Relaxed crystal structures

NaLi(BF4)2 (F-43m), relaxed in PBE:
{"group": "F-43m", "cell": {"a": 8.311}, "sites": [["Na", "4a", 0, 0, 0], ["Li", "4b", 0.5, 0.5, 0.5], ["B", "4c", 0.25, 0.25, 0.25], ["B", "4d", 0.75, 0.75, 0.75], ["F", "16e", 0.1522, 0.1522, 0.1522], ["F", "16e", 0.6512, 0.6512, 0.6512]]}

NaBF4 (F-43m), relaxed in PBE:
{"group": "F-43m", "cell": {"a": 8.369}, "sites": [["Na", "4a", 0, 0, 0], ["B", "4c", 0.25, 0.25, 0.25], ["F", "16e", 0.1525, 0.1525, 0.1525]]}

KNaMg2F6 (Fm-3m), relaxed in PBE:
{"group": "Fm-3m", "cell": {"a": 8.015}, "sites": [["Na", "4a", 0, 0, 0], ["K", "4b", 0.5, 0.5, 0.5], ["Mg", "8c", 0.25, 0.25, 0.25], ["F", "24d", 0, 0.25, 0.25]]}

KNaSiF6 (F-43m), relaxed in PBE:
{"group": "F-43m", "cell": {"a": 8.103}, "sites": [["Si", "4a", 0, 0, 0], ["Na", "4b", 0.5, 0.5, 0.5], ["K", "4c", 0.25, 0.25, 0.25], ["F", "24f", 0.2121, 0, 0]]}

Na(PF6)Ar (F-43m), relaxed in PBE:
{"group": "F-43m", "cell": {"a": 8.503}, "sites": [["P", "4a", 0, 0, 0], ["Na", "4b", 0.5, 0.5, 0.5], ["Ar", "4c", 0.25, 0.25, 0.25], ["F", "24f", 0.1929, 0, 0]]}

NaBaAlF6 (F-43m), relaxed in PBE:
{"group": "F-43m", "cell": {"a": 8.171}, "sites": [["Al", "4a", 0, 0, 0], ["Na", "4b", 0.5, 0.5, 0.5], ["Ba", "4c", 0.25, 0.25, 0.25], ["F", "24f", 0.224, 0, 0]]}

NaSrAlF6 (F-43m), relaxed in PBE:
{"group": "F-43m", "cell": {"a": 8.009}, "sites": [["Al", "4a", 0, 0, 0], ["Na", "4b", 0.5, 0.5, 0.5], ["Sr", "4c", 0.25, 0.25, 0.25], ["F", "24f", 0.227, 0, 0]]}

K3NaBe2F8 (P-3m1), relaxed in PBE:
{"group": "P-3m1", "cell": {"a": 5.713, "c": 7.306}, "sites": [["Na", "1a", 0, 0, 0], ["K", "1b", 0, 0, 0.5], ["K", "2d", "1/3", "2/3", 0.8275], ["Be", "2d", "1/3", "2/3", 0.2706], ["F", "2d", "1/3", "2/3", 0.4792], ["F", "6i", 0.1847, 0.8153, 0.1897]]}
